Trigonal KLiSe6At2 from first principles

KLiSe6At2 was derived from KO3At (R3c; itself a constructed crystal) by replacing 50% of the K by Na in an ordered pattern, then replacing O by Se, then replacing Na by Li.

We optimised the atoms and lattice with plane-wave r2SCAN in our DFT code, keeping the symmetry. For comparison we relaxed it with the hybrid HSE06 (our DFT code) and PBEsol (our DFT code).

Computing times, on virtual CPUs of a shared Intel Xeon server
Method | k-points | One run
r2SCAN (our DFT code) | 4×4×4 | 3.8 min on 2 CPUs
PBEsol (our DFT code) | 4×4×4 | 2.9 min on 2 CPUs
HSE06 (our DFT code) | 2×2×2 | 2.7 min on 2 CPUs
PBE0 (VASP) | 2×2×2 | not given
One run is the wall time to compute the 10-atom cell from scratch, at fixed geometry with those k-points, plus any analysis of its bands, orbitals and charges, which differs between methods. Semilocal runs correct the energies, forces and stresses of HSE06 (our DFT code) for a coarse k-mesh, and a single run's time leaves them out.

Spin-orbit coupling splits the 6p bands of At by 2 eV or more, so the gaps, masses and densities of states of a method without it are rough. The HSE06 k-mesh is coarse, which can put its gap about 0.05 eV off.

The crystal is trigonal (R3). Its primitive cell in POSCAR format:
KLiSe6At2
1.0
3.5049 2.0235 8.8504
-3.5049 2.0235 8.8504
0 -4.0471 8.8504
Se Li K At
6 1 1 2
Direct
0.8275 0.4223 0.6668
0.4223 0.6668 0.8275
0.6668 0.8275 0.4223
0.1451 0.8949 0.2958
0.2958 0.1451 0.8949
0.8949 0.2958 0.1451
0.0292 0.0292 0.0292
0.5273 0.5273 0.5273
0.7981 0.7981 0.7981
0.2816 0.2816 0.2816

Band gap (eV): r2SCAN gives 1.16, HSE06 gives 1.71, PBEsol gives 0.89
Formation energy (eV/atom): r2SCAN gives −0.329, HSE06 gives −0.351, PBEsol gives −0.248
Volume per atom (Å³): r2SCAN gives 37.66, HSE06 gives 40.75, PBEsol gives 35.69
Harmonic-mean electron mass (m_e): r2SCAN gives 0.558

In r2SCAN the gap is nearly direct; the valence edge is mainly Se p and At p; the conduction edge is mainly Se p. PBE0 typically makes a semiconductor's gap 0.5 eV too wide. The hybrid PBE0 in the program VASP disagrees on the band gap, giving 2.48 eV.

At 0 K, r2SCAN finds it unstable, with imaginary vibration at the zone centre (down to 57i cm⁻¹).